Relaxed structures: P63/mmc La(0001) on C2/c ZnSiO3(110)

9 cells of La(0001) on 3 of ZnSiO3(110), with [4-510] along [1-1-2]; the film is strained by −2.9% and −4.3% in the plane and +5.4% along its normal. The learned potential PET-MAD placed the film on the substrate, for up to three pairs of terminations. DFT then relaxed up to 6 Å on each side of the interface, with the rest of the substrate held and the rest of the film rigid, and the same atoms of each slab alone.

The interface (La36O108Si36Zn36), relaxed in r2SCAN+rVV10:
216
Lattice="-7.0266 6.426 0 -8.8243 -6.426 0 0 0 43.2" pbc="T T F"
O -13.772 -1.16 6.739
O -8.489 -1.16 6.739
O -3.205 -1.16 6.739
O -8.412 -3.987 7.242
O -10.155 2.439 7.242
O -4.872 2.439 7.242
Zn -14.425 0.516 7.382
Zn -9.142 0.516 7.382
Zn -3.858 0.516 7.382
Si -8.394 -2.409 7.713
Si -10.137 4.017 7.713
Si -4.854 4.017 7.713
O -10.829 -0.076 8.162
O -5.545 -0.076 8.162
O -0.262 -0.076 8.162
Zn -9.816 -4.703 8.412
Zn -11.559 1.724 8.412
Zn -6.276 1.724 8.412
O -9.767 -2.448 8.715
O -4.483 -2.448 8.715
O -12.396 -2.238 8.732
O -7.112 -2.238 8.732
O -6.226 3.978 8.715
O -8.855 4.188 8.732
O -13.316 1.088 8.945
O -8.033 1.088 8.945
O -2.749 1.088 8.945
Si -11.024 -1.416 9.025
Si -5.74 -1.416 9.025
Si -7.483 5.01 9.025
O -8.27 -4.409 10.444
O -10.013 2.017 10.444
O -4.729 2.017 10.444
Si -13.764 1.399 10.466
Si -8.48 1.399 10.466
Si -3.196 1.399 10.466
O -11.133 -1.043 10.598
O -5.849 -1.043 10.598
O -7.592 5.383 10.598
O -10.892 -3.954 10.984
O -5.609 -3.954 10.984
O -7.352 2.472 10.984
Zn -12.736 -1.601 11.436
Zn -7.452 -1.601 11.436
Zn -9.195 4.825 11.436
O -13.742 0.181 11.548
O -8.458 0.181 11.548
O -3.175 0.181 11.548
Si -9.379 -3.981 11.596
Si -11.121 2.445 11.596
Si -5.838 2.445 11.596
O -9.009 -2.502 12.101
O -3.725 -2.502 12.101
O -5.468 3.924 12.101
Zn -10.091 -0.729 12.31
Zn -4.807 -0.729 12.31
Zn -6.55 5.697 12.31
O -9.323 -5.148 12.728
O -11.066 1.278 12.728
O -5.782 1.278 12.728
O -11.757 -1.395 13.226
O -6.473 -1.395 13.226
O -8.216 5.031 13.226
Zn -12.732 0.612 13.645
Zn -7.449 0.612 13.645
Zn -2.165 0.612 13.645
O -6.788 -4.041 13.854
O -8.531 2.385 13.854
O -3.247 2.385 13.854
O -14.399 -0.301 14.315
O -9.115 -0.301 14.315
O -3.831 -0.301 14.315
Si -11.762 -2.547 14.381
Si -6.479 -2.547 14.381
Si -8.222 3.879 14.381
Zn -8.348 -4.957 14.498
Zn -10.091 1.469 14.498
Zn -4.807 1.469 14.498
O -10.296 -2.528 15.096
O -5.012 -2.528 15.096
O -6.755 3.898 15.096
O -11.65 0.829 15.417
O -6.367 0.829 15.417
O -1.083 0.829 15.417
O -12.937 -2.166 15.456
O -7.654 -2.166 15.456
Si -9.12 -1.451 15.473
Si -3.837 -1.451 15.473
O -9.397 4.26 15.456
Si -5.58 4.975 15.473
Si -10.216 -5.063 16.908
O -6.399 -4.348 16.924
Si -11.959 1.363 16.908
Si -6.676 1.363 16.908
O -8.142 2.078 16.924
O -2.859 2.078 16.924
O -14.713 -0.917 16.963
O -9.429 -0.917 16.963
O -4.146 -0.917 16.963
O -9.041 -3.986 17.285
O -10.784 2.44 17.285
O -5.501 2.44 17.285
Zn -10.989 -1.556 17.883
Zn -5.706 -1.556 17.883
Zn -7.449 4.87 17.883
Si -7.575 -3.966 18
Si -9.318 2.46 18
Si -4.034 2.46 18
O -11.965 0.214 18.066
O -6.681 0.214 18.066
O -1.398 0.214 18.066
O -12.549 -2.473 18.527
O -7.266 -2.473 18.527
O -9.009 3.953 18.527
Zn -13.631 -0.7 18.736
Zn -8.348 -0.7 18.736
Zn -3.064 -0.7 18.736
O -7.58 -5.119 19.154
O -9.323 1.307 19.154
O -4.039 1.307 19.154
O -10.014 -1.366 19.652
O -4.73 -1.366 19.652
O -6.473 5.06 19.652
Zn -9.246 -5.785 20.071
Zn -10.989 0.641 20.071
Zn -5.706 0.641 20.071
O -10.332 -4.018 20.263
O -12.008 2.422 20.275
O -6.741 2.432 20.288
O -12.64 -0.258 20.733
O -2.098 -0.262 20.733
Si -10.047 -2.522 20.804
Si -4.739 -2.502 20.822
O -7.375 -0.276 20.754
Si -6.489 3.934 20.835
Zn -13.582 1.529 20.86
Zn -8.299 1.522 20.887
Zn -3.066 1.502 20.908
O -8.578 -2.515 21.503
O -10.34 3.979 21.602
O -5.049 3.99 21.59
O -8.1 -5.544 21.778
O -5.968 -2.196 21.848
O -4.614 0.843 21.842
O -11.253 -2.169 21.851
Si -12.681 -1.373 21.93
Si -7.416 -1.437 21.909
Si -2.127 -1.374 21.928
O -9.822 0.979 21.873
O -7.717 4.271 21.867
Si -8.411 -4.993 23.234
O -9.917 -4.356 23.254
Si -4.96 1.348 23.322
O -6.424 2.072 23.301
O -7.707 -0.931 23.405
O -12.91 -0.747 23.395
O -2.371 -0.735 23.39
Si -10.079 1.436 23.38
O -11.649 1.899 23.481
O -7.234 -3.925 23.697
O -3.739 2.346 23.791
O -8.987 2.579 23.879
Si -11.045 -3.903 24.318
Si -5.766 -3.882 24.42
Si -7.438 2.689 24.394
O -8.434 -6.056 24.462
O -9.958 0.303 24.545
O -5.101 0.276 24.542
O -10.806 -2.35 24.68
O -5.215 -2.403 24.787
O -6.965 4.185 24.779
Zn -9.003 -1.546 24.978
Zn -14.076 -1.099 25.019
Zn -3.634 -1.085 24.963
Zn -11.713 -0.538 25.028
Zn -6.67 -1.02 25.087
Zn -1.242 -0.73 25.055
O -2.017 1.8 25.794
O -13.026 1.875 25.907
O -7.339 1.953 25.867
La -8.424 -4.814 26.576
La -9.345 0.993 26.852
La -5.38 0.929 26.971
La -11.519 -2.694 27.133
La -4.886 -2.761 27.287
La -6.882 4.104 27.331
La -2.534 -0.027 27.839
La -12.769 0.11 27.879
La -8.024 -1.633 28.079
La -10.111 -4.915 30.46
La -7.59 0.702 30.544
La -11.042 1.905 30.527
La -4.719 2.713 30.482
La -4.493 -0.845 30.616
La -14.275 -0.257 30.638
La -8.228 4.032 30.597
La -7.096 -3.247 30.687
La -10.608 -1.55 30.724
La -8.176 -4.9 33.599
La -11.498 -3.472 33.599
La -5.234 -2.758 33.599
La -8.557 -1.33 33.599
La -2.293 -0.616 33.599
La -11.88 0.098 33.599
La -5.616 0.812 33.599
La -8.938 2.24 33.599
La -5.997 4.382 33.599
La -9.398 -3.233 36.544
La -12.72 -1.805 36.544
La -6.456 -1.091 36.544
La -9.779 0.337 36.544
La -3.515 1.051 36.544
La -13.101 1.765 36.544
La -6.837 2.479 36.544
La -10.16 3.907 36.544
La -7.219 6.049 36.544

The strained slab of P63/mmc La(0001) alone (La36), relaxed in r2SCAN+rVV10:
36
Lattice="-7.0266 6.426 0 -8.8243 -6.426 0 0 0 23.04" pbc="T T F"
La -9.254 2.09 7.063
La -8.518 -5.105 7.282
La -5.464 -3.039 7.446
La -11.998 -0.116 7.412
La -11.753 -3.685 7.532
La -8.825 -1.495 7.526
La -2.543 -0.862 7.476
La -5.921 0.613 7.471
La -6.281 4.116 7.477
La -7.6 -3.286 10.226
La -4.709 -1.052 10.243
La -14.213 -0.301 10.16
La -10.93 -1.825 10.33
La -7.985 0.385 10.332
La -1.636 1.004 10.325
La -11.208 1.756 10.293
La -5 2.462 10.347
La -8.354 3.837 10.265
La -8.472 -5.076 13.358
La -11.794 -3.648 13.358
La -5.53 -2.934 13.358
La -8.853 -1.506 13.358
La -2.589 -0.792 13.358
La -12.176 -0.078 13.358
La -5.912 0.636 13.358
La -9.234 2.064 13.358
La -6.293 4.206 13.358
La -9.693 -3.409 16.303
La -13.016 -1.981 16.303
La -6.752 -1.267 16.303
La -10.075 0.161 16.303
La -3.81 0.875 16.303
La -13.397 1.589 16.303
La -7.133 2.303 16.303
La -10.456 3.731 16.303
La -7.514 5.873 16.303
